Relaxed structures from a DFT study of an O vacancy in a stack of amorphous HfO2 between W(110) electrodes with 6.2 more O per nm²

They can include metastable forms and reference structures, such as a clean host or a free molecule. Learned potentials proposed many of the starting structures, and made any amorphous part.

A periodic cell (Hf52O117W80), relaxed in HSE06:
249
Lattice="10.3903 0 0 -0.9665 10.9352 0 -1.0394 0.0606 28.8357" pbc="T T T"
W 7.862 2.593 0.033
W 5.149 3.388 0.028
W 7.685 5.391 0.007
W 2.492 6.724 0.009
W 7.117 10.838 0.042
W 0.116 2.06 0.073
W 2.515 4.077 0.085
W -0.109 4.842 0.364
W 3.256 10.612 2.149
W 1.569 0.343 2.203
W 9.317 1.022 2.241
W 6.643 1.702 2.241
W 3.992 2.385 2.184
W 6.434 4.423 2.227
W 3.763 5.114 2.236
W 8.806 6.535 2.242
W 6.18 7.162 2.18
W 3.529 7.879 2.18
W 0.856 8.554 2.16
W 8.584 9.22 2.191
W 5.939 9.899 2.164
W 1.354 3.042 2.265
W 9.062 3.735 2.295
W 1.117 5.84 2.291
W 5.428 0.701 4.424
W 4.965 6.179 4.432
W 7.385 8.219 4.442
W 4.707 8.916 4.412
W 2.774 1.366 4.465
W 0.12 2.05 4.505
W 7.856 2.735 4.478
W 5.19 3.433 4.461
W 2.543 4.108 4.461
W -0.132 4.787 4.475
W 7.607 5.471 4.466
W 2.312 6.859 4.464
W -0.368 7.534 4.466
W 2.052 9.588 4.452
W -0.6 10.262 4.451
W 7.135 10.941 4.463
W 3.522 7.887 6.643
W 5.932 9.891 6.63
W 9.334 1.003 6.737
W 6.652 1.716 6.657
W 3.978 2.401 6.679
W 1.331 3.08 6.743
W 6.416 4.432 6.686
W 3.774 5.112 6.684
W 1.052 5.81 6.658
W 6.175 7.178 6.66
W 0.835 8.586 6.663
W 8.58 9.202 6.718
W 3.264 10.595 6.702
W 1.574 0.328 6.778
W 9.072 3.769 6.764
W 8.833 6.482 6.761
W 2.228 6.875 8.593
W 5.513 0.712 8.72
W 2.567 4.181 8.839
W 4.979 6.151 8.821
W 7.115 10.932 8.847
W 7.942 2.707 8.875
W 5.311 3.33 8.948
W -0.273 7.404 8.914
W 7.353 8.156 8.911
W 4.791 8.798 8.899
W -0.511 10.155 8.931
W 3.027 1.479 9.033
W 7.53 5.445 9.031
W 2.101 9.682 9.005
W 0.339 2.07 9.053
W -0.043 4.672 9.221
O 3.275 5.882 10.109
O 7.955 9.669 10.222
O 5.414 10.385 10.168
O 3.608 3.213 10.335
O 5.785 4.909 10.347
O 0.619 0.609 10.445
O 8.317 4.088 10.379
O 8.007 6.919 10.431
O 8.321 1.324 10.487
O 3.398 8.725 10.492
O 0.114 6.263 10.748
O 3.127 0.17 10.806
O 0.341 3.236 10.76
Hf 1.774 7.569 11.37
Hf 6.854 2.77 11.528
Hf 4.087 4.885 11.794
O 0.024 8.566 11.832
Hf 3.89 10.416 11.8
Hf 7.004 10.551 11.916
Hf 0.531 10.529 12.006
O 6.281 0.946 12.133
Hf 9.078 7.141 12.176
Hf -0.039 2.327 12.504
O 5.446 9.221 12.493
O 9.885 0.175 12.615
O 2.564 6.156 12.566
O 2.356 9.18 12.705
O 5.557 3.658 12.767
O 1.768 1.484 12.927
O 8.339 2.482 12.872
O 7.898 8.782 12.853
O 5.145 6.115 13.142
O 3.081 3.822 13.23
O 0.044 6.396 13.529
O 4.22 0.333 13.698
O 7.827 6.378 13.663
Hf 6.183 7.79 13.748
O 0.035 3.923 13.755
Hf 1.697 5.132 14.149
O 0.322 9.864 14.124
O 7.79 0.072 14.219
Hf 3.234 2.047 14.262
Hf 5.48 4.698 14.647
Hf 8.751 10.153 14.556
Hf 2.257 9.723 14.715
O 7.371 4.038 14.845
Hf 8.092 2.093 14.87
Hf 9.154 5.424 14.916
O 4.548 8.645 14.936
O 7.194 8.791 15.3
O 4.756 2.894 15.439
O 1.992 3.188 15.502
O 3.521 5.443 15.459
O 2.347 0.679 15.657
O 5.865 6.548 15.753
O 2.213 7.957 15.794
Hf 5.596 10.189 15.838
O 0.687 5.516 15.888
O -1.024 7.508 16.027
O 6.744 1.266 16.181
Hf 0.588 1.769 16.308
O 9.286 2.935 16.271
O 3.531 10.432 16.399
O -1.511 10.855 16.466
Hf 3.981 7.256 16.559
O 8.257 5.46 16.799
Hf 7.498 7.415 16.94
Hf 2.763 4.25 17.234
Hf 0.711 7.298 17.153
Hf 5.455 2.317 17.381
O 6.17 9.169 17.447
O 0.64 9.426 17.39
Hf 1.988 10.942 17.636
O 0.87 3.294 17.747
O 4.859 4.324 17.666
O 2.641 6.244 17.667
O 3.485 2.041 17.916
Hf 9.269 4.141 17.996
O 7.281 3.142 18.121
O 1.079 0.895 18.272
O 0.053 5.725 18.405
Hf -1.13 10.109 18.458
O 6.459 6.66 18.625
O 8.563 8.148 18.614
O 4.081 8.434 18.616
O 5.83 0.621 18.653
O 7.463 10.944 19.031
Hf 6.2 4.721 19.233
O 1.24 7.738 19.183
O 2.406 4.28 19.294
Hf 5.712 9.717 19.411
O 2.312 10.649 19.545
O -0.789 2.616 19.602
O 8.202 5.035 19.557
Hf 7.722 1.842 19.718
Hf 1.381 2.541 19.711
O 5.636 2.808 19.885
Hf 1.203 5.794 20.045
Hf 2.737 8.54 20.13
Hf 7.91 6.971 20.264
O -0.588 9.944 20.342
Hf 4.662 1.097 20.402
O 6.555 8.496 20.841
O 3.029 2.191 20.936
O 4.174 9.893 20.888
O 6.866 0.587 20.999
O -0.503 6.714 21.017
O 6.269 5.498 21.089
O 2.79 6.611 21.067
O 0.766 4.057 21.178
O 0.774 1.459 21.624
O 7.802 2.89 21.606
O 1.776 9.232 21.852
Hf 0.091 10.296 22.08
Hf -0.635 3.01 22.254
O 4.832 1.138 22.474
O 7.737 6.998 22.559
O 4.043 8.127 22.844
Hf 6.89 1.369 22.929
Hf 2.399 2.317 22.948
Hf 6.991 4.954 22.944
Hf 6.044 8.165 22.932
Hf 3.436 10.079 22.899
Hf -0.602 6.816 23.029
O 9.089 4.832 23.063
Hf 3.249 6.215 23.064
O -0.886 8.949 23.22
O 2.604 0.263 23.269
O 8.905 1.308 23.266
O 5.676 10.16 23.36
O 2.969 4.231 23.453
O 5.359 6.146 23.522
O 1.362 6.77 23.544
O 6.303 3.226 23.67
O 0.582 2.654 23.891
O 3.609 10.219 24.928
O 2.99 2.109 24.988
O 6.107 8.192 25.021
O 0.77 0.159 25.05
O 6.762 1.201 25.115
O -0.87 7.054 25.096
Hf -0.798 1.43 25.166
O 7.212 5.334 25.155
O 3.31 6.375 25.237
O 1.079 9.011 25.23
Hf -0.983 9.193 25.337
O 7.801 10.449 25.275
Hf 2.773 0.077 25.413
O 8.672 3.194 25.489
O 0.924 4.992 25.594
Hf 2.78 4.058 25.66
O 4.801 4.342 25.715
Hf 5.746 10.165 25.659
Hf 6.494 3.164 25.754
Hf 1.399 7.043 25.756
Hf 5.43 6.343 25.857
Hf -1.215 5.11 26.225
O 0.046 6.695 27.312
O 2.813 0.209 27.422
O -0.051 1.045 27.414
O 7.236 4.125 27.388
O 4.748 7.663 27.399
O -0.64 9.164 27.425
O 4.575 10.435 27.442
O 5.228 2.327 27.495
O 2.455 3.025 27.476
O 2.114 8.29 27.489
O 7.002 9.692 27.508
O -0.314 3.829 27.674
W 1.721 1.369 28.75
W 6.461 8.048 28.744
W 3.731 8.846 28.738
W 4.444 0.662 28.765
W 4.107 6.102 28.829
W -1.252 7.537 28.775
W 1.087 9.569 28.757
W -1.66 10.37 28.757

A periodic cell (Hf52O118W80), relaxed in HSE06:
250
Lattice="10.3903 0 0 -0.9665 10.9352 0 -1.0394 0.0606 28.8357" pbc="T T T"
W 7.838 2.588 0.049
W 7.672 5.39 0.024
W 5.131 6.035 0.008
W 2.484 6.72 0.025
W 7.111 10.838 0.049
W 0.102 2.05 0.089
W 5.129 3.372 0.056
W 2.501 4.067 0.111
W -0.124 4.839 0.364
W 1.558 0.337 2.215
W 9.304 1.017 2.249
W 3.98 2.378 2.205
W 6.419 4.42 2.241
W 6.167 7.159 2.192
W 3.516 7.874 2.197
W 0.842 8.549 2.167
W 8.575 9.215 2.197
W 5.927 9.896 2.177
W 3.243 10.607 2.167
W 6.63 1.696 2.257
W 1.338 3.037 2.277
W 9.048 3.732 2.3
W 3.747 5.109 2.253
W 1.099 5.835 2.297
W 8.795 6.533 2.254
W 5.414 0.698 4.438
W 4.948 6.177 4.443
W 7.367 8.219 4.449
W 4.691 8.916 4.421
W 2.757 1.36 4.481
W 0.105 2.049 4.51
W 7.838 2.735 4.486
W 5.173 3.428 4.475
W 2.527 4.107 4.474
W -0.147 4.785 4.482
W 7.59 5.468 4.47
W 2.292 6.857 4.474
W -0.382 7.532 4.473
W 2.038 9.586 4.467
W -0.614 10.258 4.454
W 7.119 10.941 4.472
W 5.913 9.905 6.644
W 9.318 1.001 6.723
W 6.634 1.723 6.677
W 3.971 2.401 6.695
W 6.401 4.438 6.703
W 3.757 5.112 6.693
W 1.028 5.809 6.664
W 6.147 7.182 6.655
W 3.5 7.891 6.651
W 0.808 8.582 6.678
W 8.564 9.209 6.711
W 3.25 10.594 6.721
W 1.565 0.328 6.788
W 1.318 3.074 6.753
W 9.055 3.767 6.761
W 8.816 6.483 6.757
W 2.202 6.881 8.589
W 5.51 0.716 8.755
W 2.551 4.187 8.833
W 4.936 6.162 8.828
W 7.323 8.175 8.85
W 8.101 0.043 8.853
W 7.956 2.706 8.884
W -0.335 7.393 8.942
W 4.76 8.811 8.905
W -0.542 10.15 8.937
W 3.056 1.49 9.048
W 0.288 2.035 9.028
W 5.279 3.345 9.004
W 7.481 5.426 9.001
W 2.078 9.672 9.024
W -0.082 4.65 9.197
O 3.223 5.93 10.162
O 7.968 9.662 10.18
O 5.425 10.388 10.195
O 8.352 4.133 10.339
O 5.765 4.968 10.336
O 8.169 6.977 10.266
O 3.541 3.203 10.356
O 0.619 0.627 10.467
O 3.397 8.73 10.508
O 8.355 1.372 10.644
O 0.345 3.205 10.694
O 0.138 6.198 10.741
O 3.119 0.115 10.81
Hf 1.832 7.508 11.378
Hf 6.831 2.703 11.532
Hf 4.015 4.83 11.79
O 0.079 8.45 11.899
Hf 3.865 10.38 11.861
Hf 6.952 10.387 11.874
Hf 0.522 10.44 11.978
Hf 9.087 7.049 12.124
O 6.317 0.901 12.213
Hf -0.119 2.175 12.358
O 5.403 9.135 12.501
O 8.858 10.932 12.532
O 2.407 6.057 12.617
O 5.517 3.626 12.688
O 2.364 9.104 12.735
O 7.866 8.623 12.808
O 1.706 1.419 12.862
O 8.331 2.832 13.004
O 4.988 6.077 13.088
O 7.656 6.033 13.232
O 3.177 3.837 13.402
O 0.207 3.826 13.52
O 4.142 0.276 13.688
O -0.179 6.256 13.684
Hf 6.163 7.62 13.731
O 0.286 9.754 14.159
O 6.748 10.914 14.214
Hf 3.099 1.952 14.285
Hf 8.841 4.839 14.335
Hf 1.616 5.088 14.262
O -0.46 1.295 14.541
Hf 8.724 10.073 14.523
Hf 5.205 4.581 14.611
Hf 2.228 9.629 14.777
Hf 7.979 1.982 14.893
O 4.538 8.55 14.908
O 7.034 3.816 14.976
O 7.37 8.587 15.266
O 4.652 2.685 15.374
O 1.875 3.142 15.499
O 3.463 5.409 15.521
O 5.89 6.443 15.529
Hf 5.445 10.169 15.732
O 2.274 0.605 15.75
O 9.306 3.178 15.914
O 2.255 7.982 15.973
O 8.52 5.778 16.098
O 0.855 5.441 16.188
O 6.771 1.225 16.328
Hf 0.539 1.713 16.345
O 3.492 10.499 16.285
O -1.542 10.76 16.449
Hf 4.196 7.162 16.674
Hf 7.437 7.389 17.019
Hf 2.54 4.28 17.236
O -0.973 8.045 17.248
Hf 5.274 2.258 17.327
O 5.936 9.127 17.27
O 4.917 4.228 17.474
Hf -0.959 4.599 17.484
Hf 1.003 7.382 17.519
Hf 3.09 0.084 17.804
O 3.277 2.192 17.759
O 0.635 3.221 17.782
O 2.833 6.232 17.83
O 0.942 9.444 17.809
O 5.743 6.593 18.041
O 0.979 0.822 18.226
O 7.81 3.486 18.243
Hf -1.124 9.9 18.306
O 5.219 0.481 18.544
O 0.211 5.739 18.594
O 8.055 5.959 18.662
O 8.321 0.219 18.845
O 4.077 8.561 18.751
Hf 6.303 4.835 18.897
O 7.644 8.548 18.881
O 2.313 4.139 19.284
Hf 5.77 9.751 19.33
O 5.805 2.796 19.473
O 1.515 7.617 19.542
Hf 7.956 1.999 19.702
O 2.878 0.493 19.821
Hf 1.553 2.255 19.751
O -0.56 2.475 20.152
Hf 1.322 5.608 20.242
O -0.767 9.727 20.298
Hf 7.931 7.162 20.386
Hf 4.7 1.269 20.452
Hf 3.144 8.191 20.46
O 6.694 5.5 20.815
O 4.089 10.062 20.833
O 6.853 0.778 20.895
O 6.301 8.45 20.94
O -0.563 6.645 21.026
O 3.254 2.564 21.114
O 3.083 6.229 21.139
O 0.976 4.112 21.546
O 1.02 1.371 21.684
O 7.8 3.076 21.665
O 1.877 9.187 21.748
Hf 0.21 10.22 21.884
Hf -0.539 2.988 22.242
O 4.869 1.187 22.553
O 7.772 7.055 22.608
O 4.023 8.106 22.661
Hf 6.923 1.408 22.917
Hf 7.116 4.907 22.852
Hf 3.481 10.117 22.873
Hf 2.496 2.286 22.996
Hf -0.519 6.813 23.046
Hf 6.035 8.13 22.978
O -1.239 4.84 23.132
O 8.934 1.3 23.206
Hf 3.343 6.093 23.165
O -0.723 8.96 23.189
O 2.657 0.179 23.307
O 5.691 10.162 23.33
O 5.424 6.092 23.351
O 1.437 6.753 23.533
O 3.021 4.184 23.629
O 6.341 3.256 23.685
O 0.622 2.559 23.935
O 3.678 10.169 24.928
O 6.808 1.201 25.099
Hf -0.745 1.408 25.109
O 3.069 2.059 25.064
O -0.816 7.047 25.09
O 6.035 8.162 25.063
O 0.83 0.147 25.169
O 7.26 5.323 25.176
O 7.836 10.4 25.219
O 3.396 6.398 25.288
O 1.144 8.977 25.253
Hf -0.914 9.196 25.307
Hf 1.876 10.969 25.43
O 8.717 3.163 25.511
O 0.981 4.977 25.614
Hf 2.836 4.01 25.738
Hf 5.763 10.164 25.651
Hf 6.549 3.166 25.75
O 4.855 4.341 25.751
Hf 1.463 7.032 25.776
Hf 5.502 6.308 25.971
Hf -1.142 5.091 26.183
O 0.069 6.681 27.313
O 7.218 4.107 27.42
O -0.646 9.146 27.426
O 2.806 0.191 27.453
O -0.062 1.03 27.455
O 5.205 2.307 27.525
O 2.432 2.984 27.524
O 4.746 7.661 27.452
O 2.122 8.288 27.517
O 7.003 9.705 27.507
O 4.575 10.436 27.451
O -0.31 3.831 27.686
W 4.435 0.656 28.779
W 1.707 1.353 28.773
W -1.253 7.529 28.771
W 6.454 8.053 28.757
W 3.728 8.847 28.765
W 1.076 9.561 28.771
W -1.672 10.354 28.757
